Relaxed structures: C2/c NdB3O6(10-1) on Fd-3m Si(110)

2 cells of NdB3O6(10-1) on 6 of Si(110), with [111] along [001]; the film is strained by +2.3% and −4.0% in the plane and +1.2% along its normal. The learned potential PET-MAD placed the film on the substrate, for up to three pairs of terminations. DFT then relaxed up to 6 Å on each side of the interface, with the rest of the substrate held and the rest of the film rigid, and the same atoms of each slab alone.

The interface (72 B, 12 H, 24 Nd, 144 O and 144 Si atoms), relaxed in r2SCAN+rVV10:
396
Lattice="0 10.862 0 -11.5209 0 0 0 0 56" pbc="T T F"
H -11.513 2.223 6.733
H -7.673 2.223 6.733
H -3.832 2.223 6.733
H -9.589 4.58 6.733
H -5.749 4.58 6.733
H -1.909 4.58 6.733
H -11.513 7.654 6.733
H -7.673 7.654 6.733
H -3.832 7.654 6.733
H -9.589 10.011 6.733
H -5.749 10.011 6.733
H -1.909 10.011 6.733
Si -9.593 0.02 7.948
Si -5.753 0.02 7.948
Si -1.913 0.02 7.948
Si -11.513 1.355 7.949
Si -7.672 1.355 7.949
Si -3.832 1.355 7.949
Si -9.593 5.451 7.948
Si -5.753 5.451 7.948
Si -1.913 5.451 7.948
Si -11.513 6.786 7.949
Si -7.672 6.786 7.949
Si -3.832 6.786 7.949
Si -11.515 2.723 9.849
Si -7.675 2.723 9.849
Si -3.834 2.723 9.849
Si -9.594 4.077 9.847
Si -5.754 4.077 9.847
Si -1.914 4.077 9.847
Si -11.515 8.154 9.849
Si -7.675 8.154 9.849
Si -3.834 8.154 9.849
Si -9.594 9.508 9.847
Si -5.754 9.508 9.847
Si -1.914 9.508 9.847
Si -9.599 0.004 11.762
Si -5.758 0.004 11.762
Si -1.918 0.004 11.762
Si -11.517 1.359 11.761
Si -7.677 1.359 11.761
Si -3.836 1.359 11.761
Si -9.599 5.435 11.762
Si -5.758 5.435 11.762
Si -1.918 5.435 11.762
Si -11.517 6.79 11.761
Si -7.677 6.79 11.761
Si -3.836 6.79 11.761
Si -7.681 2.716 13.676
Si -3.84 2.716 13.676
Si 0 2.716 13.676
Si -9.601 4.073 13.676
Si -5.76 4.073 13.676
Si -1.92 4.073 13.676
Si -7.681 8.146 13.676
Si -3.84 8.146 13.676
Si 0 8.146 13.676
Si -9.601 9.504 13.676
Si -5.76 9.504 13.676
Si -1.92 9.504 13.676
Si -9.601 0 15.596
Si -5.76 0 15.596
Si -1.92 0 15.596
Si -7.681 1.358 15.596
Si -3.84 1.358 15.596
Si 0 1.358 15.596
Si -9.601 5.431 15.596
Si -5.76 5.431 15.596
Si -1.92 5.431 15.596
Si -7.681 6.789 15.596
Si -3.84 6.789 15.596
Si 0 6.789 15.596
Si -7.681 2.716 17.516
Si -3.84 2.716 17.516
Si 0 2.716 17.516
Si -9.601 4.073 17.516
Si -5.76 4.073 17.516
Si -1.92 4.073 17.516
Si -7.681 8.146 17.516
Si -3.84 8.146 17.516
Si 0 8.146 17.516
Si -9.601 9.504 17.516
Si -5.76 9.504 17.516
Si -1.92 9.504 17.516
Si -9.601 0 19.436
Si -5.76 0 19.436
Si -1.92 0 19.436
Si -7.681 1.358 19.436
Si -3.84 1.358 19.436
Si 0 1.358 19.436
Si -9.601 5.431 19.436
Si -5.76 5.431 19.436
Si -1.92 5.431 19.436
Si -7.681 6.789 19.436
Si -3.84 6.789 19.436
Si 0 6.789 19.436
Si -7.681 2.716 21.356
Si -3.84 2.716 21.356
Si 0 2.716 21.356
Si -9.601 4.073 21.356
Si -5.76 4.073 21.356
Si -1.92 4.073 21.356
Si -7.681 8.146 21.356
Si -3.84 8.146 21.356
Si 0 8.146 21.356
Si -9.601 9.504 21.356
Si -5.76 9.504 21.356
Si -1.92 9.504 21.356
Si -9.601 0 23.276
Si -5.76 0 23.276
Si -1.92 0 23.276
Si -7.681 1.358 23.276
Si -3.84 1.358 23.276
Si 0 1.358 23.276
Si -9.601 5.431 23.276
Si -5.76 5.431 23.276
Si -1.92 5.431 23.276
Si -7.681 6.789 23.276
Si -3.84 6.789 23.276
Si 0 6.789 23.276
Si -7.698 2.696 25.215
Si -3.836 2.712 25.209
Si -0.037 2.689 25.244
Si -9.616 4.041 25.185
Si -5.777 4.058 25.173
Si -1.936 4.087 25.203
Si -11.498 8.173 25.162
Si -7.669 8.156 25.194
Si -3.82 8.166 25.193
Si -9.583 9.525 25.213
Si -5.747 9.511 25.183
Si -1.898 9.53 25.26
Si -5.729 0.071 27.047
Si -5.772 5.435 27.044
Si -11.464 6.715 27.013
Si -9.512 5.416 27.074
Si -1.947 5.538 27.106
Si -7.665 6.849 27.138
Si -3.927 6.854 27.126
Si -7.691 1.335 27.167
Si -3.792 1.384 27.15
Si -0.021 1.396 27.246
Si -9.649 10.842 27.164
Si -1.932 10.821 27.287
Si -1.743 3.703 28.487
Si -0.038 8.391 28.554
Si -5.93 9.569 28.889
Si -7.405 2.845 28.961
Si -9.445 4.117 29.022
Si -5.499 4.189 28.971
Si -7.856 8.29 28.982
Si -2.213 9.068 28.984
Si -3.693 2.671 29.1
Si -4.234 7.894 29.228
Si -9.779 9.656 29.213
Si -11.327 2.676 29.267
O -9.287 5.239 30.317
O -6.112 10.646 30.265
O -7.262 1.93 30.605
B -7.134 0.512 30.828
O -2.025 9.429 30.809
B -8.169 5.301 31.117
O -1.484 7.145 31.093
B -1.675 5.827 31.299
B -2.122 10.74 31.278
O -7.46 4.15 31.433
O -2.806 5.137 31.391
O -1.085 0.643 31.455
O -0.494 5.031 31.478
O -3.351 0.433 31.615
O -7.577 6.373 31.649
Nd -5.169 5.306 31.749
O -7.964 10.847 31.724
B -7.662 2.824 31.841
Nd -1.96 2.884 31.892
B -1.693 8.301 31.851
Nd -10.351 0.243 31.959
Nd -7.275 8.577 32.033
B -10.927 5.434 32.194
O -8.992 2.449 32.251
B -4.385 0.038 32.365
O -9.668 8.764 32.441
O -4.402 3.15 32.504
B -10.779 8.055 32.549
B -10.149 3.118 32.596
O -5.06 7.432 32.566
O -0.495 8.712 32.591
O -10.753 6.665 32.75
B -4.146 8.368 32.676
B -5.377 2.313 32.789
O -11.244 2.41 32.765
O -10.115 4.503 32.811
O -2.778 8.281 32.83
O -4.742 9.649 32.769
O -5.212 0.935 32.967
O -6.728 2.622 32.956
O -1.837 4.237 34.083
O -9.607 0.128 34.341
O -1.825 1.974 34.299
O -6.187 5.361 34.255
O -3.833 5.533 34.338
O -7.333 7.483 34.3
O -7.521 9.751 34.282
O -0.463 10.829 34.406
B -1.705 0.631 34.477
B -2.473 5.436 34.47
B -7.365 6.125 34.48
B -8.244 0.057 34.615
O -2.794 10.734 34.632
O -8.437 5.468 34.902
O -1.641 6.383 34.915
B -1.801 3.163 35.09
Nd -1.657 8.686 35.148
B -10.768 0.141 35.238
O -7.522 1.004 35.182
Nd -10.806 5.453 35.174
B -4.994 5.524 35.162
B -7.529 8.589 35.192
Nd -5.168 10.802 35.246
Nd -7.372 3.313 35.272
O -4.973 2.22 35.4
O -10.8 7.74 35.373
O -9.775 3.265 35.469
O -4.054 8.637 35.534
B -10.879 2.606 35.805
B -4.255 3.244 35.848
O -0.56 3.343 35.926
B -5.142 7.975 35.893
B -10.027 8.7 35.866
O -10.934 1.273 36.109
O -2.888 3.304 36.065
O -5.019 4.392 36.122
O -5.244 6.628 36.077
O -8.662 8.628 36.09
O -6.333 8.729 36.106
O -10.694 9.888 36.189
O -3.951 0.189 37.486
O -6.262 0.302 37.463
O -7.55 2.309 37.462
O -7.551 4.565 37.455
O -9.712 5.62 37.486
O -0.502 5.733 37.463
O -1.789 7.74 37.462
O -1.79 9.996 37.455
B -2.589 0.268 37.7
B -7.507 0.953 37.674
B -8.349 5.699 37.7
B -1.747 6.384 37.674
O -8.543 0.237 38.074
O -1.911 1.309 38.146
O -2.783 5.668 38.074
O -7.671 6.74 38.146
Nd -11.006 0.197 38.36
B -5.089 0.329 38.383
B -7.635 3.406 38.381
Nd -1.716 3.538 38.402
Nd -5.246 5.628 38.36
B -10.849 5.76 38.383
B -1.875 8.837 38.381
Nd -7.477 8.969 38.402
O -10.814 2.427 38.619
O -5.054 7.858 38.619
O -4.181 3.5 38.689
O -9.941 8.931 38.689
B -5.215 2.783 39.088
B -10.135 3.468 39.064
B -10.976 8.214 39.088
B -4.375 8.899 39.064
O -5.171 1.427 39.3
O -6.461 3.433 39.3
O -8.773 3.546 39.277
O -10.932 4.603 39.31
O -10.931 6.858 39.3
O -0.701 8.864 39.3
O -3.012 8.977 39.277
O -5.172 10.034 39.31
O -0.669 0.46 40.649
O -1.957 2.466 40.647
O -1.958 4.723 40.64
O -6.43 5.891 40.649
O -7.717 7.897 40.647
O -7.718 10.154 40.64
O -9.879 0.346 40.672
O -4.119 5.777 40.672
B -8.516 0.426 40.886
B -1.914 1.111 40.86
B -2.756 5.857 40.886
B -7.675 6.542 40.86
O -2.95 0.395 41.26
O -7.839 1.466 41.332
O -8.711 5.826 41.26
O -2.078 6.897 41.332
Nd -5.413 0.355 41.546
Nd -11.174 5.786 41.546
B -11.017 0.487 41.569
B -2.042 3.564 41.566
Nd -7.644 3.696 41.588
B -5.256 5.918 41.569
B -7.802 8.995 41.566
Nd -1.884 9.127 41.588
O -5.221 2.585 41.805
O -10.982 8.016 41.805
O -10.109 3.658 41.875
O -4.348 9.089 41.875
B -4.542 3.626 42.249
B -10.303 9.057 42.249
B -11.143 2.941 42.274
B -5.383 8.371 42.274
O -11.099 1.585 42.486
O -0.868 3.59 42.486
O -3.18 3.704 42.462
O -5.339 4.76 42.496
O -5.338 7.016 42.486
O -6.629 9.021 42.486
O -8.94 9.135 42.462
O -11.1 10.191 42.496
O -6.597 0.617 43.835
O -7.884 2.624 43.833
O -7.886 4.88 43.826
O -0.837 6.048 43.835
O -2.124 8.055 43.833
O -2.125 10.311 43.826
O -4.286 0.504 43.858
O -10.046 5.935 43.858
B -7.839 1.274 44.048
B -2.079 6.705 44.048
B -2.921 0.578 44.111
B -8.681 6.009 44.111
O -8.891 0.58 44.431
O -3.13 6.011 44.431
O -2.261 1.603 44.612
O -8.022 7.034 44.612
Nd -11.303 0.556 44.816
B -5.418 0.66 44.756
B -7.956 3.725 44.751
Nd -5.543 5.987 44.816
B -11.178 6.091 44.756
B -2.196 9.156 44.751
O -11.138 2.829 44.9
Nd -2.051 3.88 44.862
O -5.378 8.26 44.9
Nd -7.812 9.311 44.862
O -4.466 3.82 45.175
O -10.227 9.251 45.175
B -10.438 3.817 45.411
B -4.678 9.248 45.411
B -5.54 3.12 45.47
B -11.3 8.551 45.47
O -5.54 1.769 45.663
O -9.081 3.829 45.674
O -6.769 3.785 45.669
O -11.197 4.96 45.726
O -11.301 7.2 45.663
O -1.009 9.216 45.669
O -3.32 9.26 45.674
O -5.437 10.391 45.726
O -0.993 0.818 47.119
O -2.312 5.165 47.094
O -6.753 6.249 47.119
O -8.072 10.596 47.094
O -10.161 0.926 47.194
O -2.151 2.886 47.172
O -4.401 6.357 47.194
O -7.912 8.317 47.172
B -2.176 1.537 47.387
B -7.937 6.968 47.387
B -8.814 0.864 47.484
B -3.054 6.295 47.484
O -3.243 0.847 47.798
O -9.003 6.278 47.798
Nd -5.668 0.721 47.983
Nd -11.428 6.152 47.983
B -11.321 0.936 48.102
O -8.091 1.826 48.066
B -2.322 4.011 48.085
Nd -7.91 4.105 48.061
B -5.561 6.367 48.102
O -2.33 7.257 48.066
B -8.082 9.442 48.085
Nd -2.149 9.536 48.061
O -5.6 2.88 48.712
O -10.28 4.095 48.734
O -11.361 8.311 48.712
O -4.52 9.526 48.734
B -4.848 4.003 48.817
B -10.608 9.434 48.817
O -0.005 2.046 48.941
B -11.434 3.387 48.864
O -3.492 4.056 48.88
O -1.089 4.173 48.898
O -5.646 5.146 48.883
O -5.766 7.477 48.941
B -5.673 8.818 48.864
O -9.253 9.488 48.88
O -6.849 9.604 48.898
O -11.406 10.577 48.883

The strained slab of C2/c NdB3O6(10-1) alone (72 B, 24 Nd and 144 O atoms), relaxed in r2SCAN+rVV10:
240
Lattice="0 10.862 0 -11.5209 0 0 0 0 32" pbc="T T F"
O -7.213 1.845 7.191
O -7.281 4.19 7.245
O -0.359 5.147 7.246
O -1.453 7.276 7.191
O -1.521 9.621 7.245
O -6.119 10.579 7.247
B -7.304 0.502 7.272
O -9.459 5.239 7.256
B -8.099 5.325 7.33
B -1.543 5.933 7.272
O -3.698 10.67 7.256
B -2.339 10.756 7.33
O -1.597 1.022 7.449
O -2.694 5.216 7.378
O -7.358 6.453 7.449
O -8.454 10.647 7.378
O -10.637 2.089 8.037
B -7.391 2.965 8.026
B -10.636 5.311 8.049
O -4.876 7.52 8.037
B -1.631 8.396 8.026
B -4.876 10.742 8.049
Nd -1.536 3.193 8.111
Nd -5.061 5.24 8.061
Nd -7.296 8.624 8.11
Nd -10.821 10.671 8.061
O -3.962 3.083 8.314
O -9.722 8.514 8.314
B -9.913 3.036 8.642
B -4.153 8.467 8.642
B -5.011 2.371 8.737
B -10.771 7.802 8.737
O -8.559 2.999 8.936
O -2.799 8.43 8.936
O -5.021 1.018 8.957
O -6.206 3.073 9.006
O -10.781 6.449 8.957
O -0.446 8.504 9.006
O -10.663 4.163 9.053
O -4.902 9.594 9.053
O -1.838 4.368 10.234
O -7.599 9.799 10.234
O -0.427 0.057 10.312
O -9.633 0.201 10.306
O -1.574 2.13 10.319
O -6.187 5.488 10.312
O -3.872 5.632 10.306
O -7.335 7.561 10.319
B -1.632 0.777 10.53
B -7.392 6.208 10.53
B -8.268 0.126 10.576
B -2.508 5.557 10.576
O -2.706 0.103 10.881
O -8.467 5.534 10.881
O -7.512 1.058 11.115
O -1.752 6.489 11.115
Nd -5.09 0.039 11.204
B -10.759 0.204 11.232
B -1.772 3.256 11.211
Nd -7.409 3.353 11.234
Nd -10.85 5.47 11.204
B -4.999 5.635 11.232
B -7.533 8.687 11.211
Nd -1.649 8.784 11.234
O -5.021 2.32 11.484
O -10.781 7.751 11.484
O -9.776 3.323 11.669
O -4.015 8.754 11.669
B -10.884 2.668 11.949
B -4.266 3.315 11.908
B -5.124 8.099 11.949
B -10.026 8.746 11.908
O -10.986 1.312 12.12
O -2.892 3.29 12.118
O -0.568 3.418 12.08
O -5.226 6.743 12.12
O -8.652 8.722 12.118
O -6.329 8.849 12.08
O -4.958 4.513 12.165
O -10.719 9.944 12.165
O -3.947 0.257 13.54
O -6.258 0.37 13.517
O -7.545 2.377 13.515
O -7.546 4.633 13.508
O -9.707 5.688 13.54
O -0.498 5.801 13.517
O -1.785 7.808 13.515
O -1.786 10.064 13.508
B -7.503 1.021 13.728
B -1.743 6.452 13.728
B -2.584 0.337 13.754
B -8.345 5.768 13.754
O -8.539 0.306 14.128
O -2.779 5.737 14.128
O -1.907 1.377 14.2
O -7.667 6.808 14.2
Nd -11.002 0.266 14.414
B -5.085 0.397 14.436
B -7.631 3.474 14.434
Nd -5.242 5.697 14.414
B -10.845 5.828 14.436
B -1.87 8.905 14.434
Nd -1.712 3.607 14.456
Nd -7.472 9.038 14.456
O -10.81 2.496 14.673
O -4.176 3.569 14.743
O -5.049 7.927 14.673
O -9.937 9 14.743
B -5.211 2.851 15.142
B -10.131 3.536 15.117
B -10.971 8.282 15.142
B -4.371 8.967 15.117
O -8.768 3.614 15.33
O -3.008 9.046 15.33
O -5.167 1.496 15.354
O -6.457 3.501 15.354
O -10.928 4.671 15.364
O -10.927 6.927 15.354
O -0.697 8.932 15.354
O -5.168 10.102 15.364
O -9.875 0.415 16.726
O -0.665 0.528 16.703
O -1.952 2.535 16.701
O -1.953 4.791 16.694
O -4.114 5.846 16.726
O -6.425 5.959 16.703
O -7.713 7.966 16.701
O -7.714 10.222 16.694
B -8.512 0.494 16.94
B -1.91 1.179 16.914
B -2.752 5.925 16.94
B -7.67 6.61 16.914
O -2.946 0.464 17.313
O -8.706 5.895 17.313
O -7.834 1.535 17.386
O -2.074 6.966 17.386
Nd -5.409 0.423 17.599
B -11.012 0.555 17.622
B -2.038 3.632 17.62
Nd -7.64 3.765 17.641
Nd -11.169 5.854 17.599
B -5.252 5.986 17.622
B -7.798 9.063 17.62
Nd -1.879 9.196 17.641
O -5.217 2.654 17.859
O -10.104 3.727 17.929
O -10.977 8.085 17.859
O -4.344 9.158 17.929
B -11.139 3.009 18.328
B -4.538 3.694 18.303
B -5.378 8.44 18.328
B -10.298 9.125 18.303
O -11.094 1.653 18.539
O -0.864 3.659 18.539
O -3.175 3.772 18.516
O -5.335 4.829 18.55
O -5.334 7.084 18.539
O -6.624 9.09 18.539
O -8.936 9.203 18.516
O -11.096 10.26 18.55
O -4.282 0.573 19.911
O -6.593 0.686 19.888
O -7.88 2.693 19.887
O -7.881 4.949 19.88
O -10.042 6.004 19.911
O -0.832 6.117 19.888
O -2.12 8.124 19.887
O -2.121 10.38 19.88
B -7.835 1.342 20.102
B -2.074 6.773 20.102
B -2.917 0.646 20.165
B -8.677 6.077 20.165
O -8.886 0.648 20.485
O -3.126 6.079 20.485
O -2.257 1.672 20.665
O -8.018 7.103 20.665
B -5.413 0.729 20.81
B -7.952 3.794 20.805
B -11.174 6.16 20.81
B -2.191 9.225 20.805
Nd -11.299 0.624 20.87
Nd -2.047 3.949 20.915
Nd -5.538 6.055 20.87
Nd -7.807 9.38 20.915
O -11.134 2.897 20.954
O -5.373 8.328 20.954
O -4.462 3.889 21.229
O -10.223 9.32 21.229
B -5.535 3.189 21.524
B -10.434 3.886 21.465
B -11.296 8.62 21.524
B -4.673 9.317 21.465
O -5.536 1.837 21.717
O -9.077 3.898 21.728
O -6.765 3.853 21.723
O -11.296 7.268 21.717
O -3.316 9.329 21.728
O -1.004 9.284 21.723
O -11.193 5.029 21.779
O -5.432 10.46 21.779
O -2.308 5.234 23.148
O -8.068 10.665 23.148
O -0.988 0.886 23.173
O -10.157 0.995 23.247
O -2.147 2.954 23.225
O -6.749 6.317 23.173
O -4.397 6.426 23.247
O -7.907 8.386 23.225
B -2.172 1.605 23.441
B -7.932 7.036 23.441
B -8.81 0.933 23.538
B -3.05 6.364 23.538
O -3.238 0.915 23.852
O -8.999 6.346 23.852
Nd -5.663 0.789 24.037
Nd -11.424 6.22 24.037
O -8.086 1.895 24.119
B -2.318 4.08 24.139
Nd -7.905 4.174 24.115
O -2.326 7.326 24.119
B -8.078 9.511 24.139
Nd -2.145 9.605 24.115
B -11.317 1.005 24.155
B -5.556 6.436 24.155
O -5.596 2.948 24.765
O -10.276 4.163 24.788
O -11.357 8.379 24.765
O -4.515 9.594 24.788
B -11.429 3.456 24.918
B -4.843 4.072 24.87
O -3.488 4.125 24.934
O -5.641 5.215 24.936
B -5.669 8.887 24.918
B -10.604 9.503 24.87
O -9.248 9.556 24.934
O -11.402 10.646 24.936
O -0.001 2.115 24.995
O -1.085 4.242 24.952
O -5.761 7.546 24.995
O -6.845 9.673 24.952
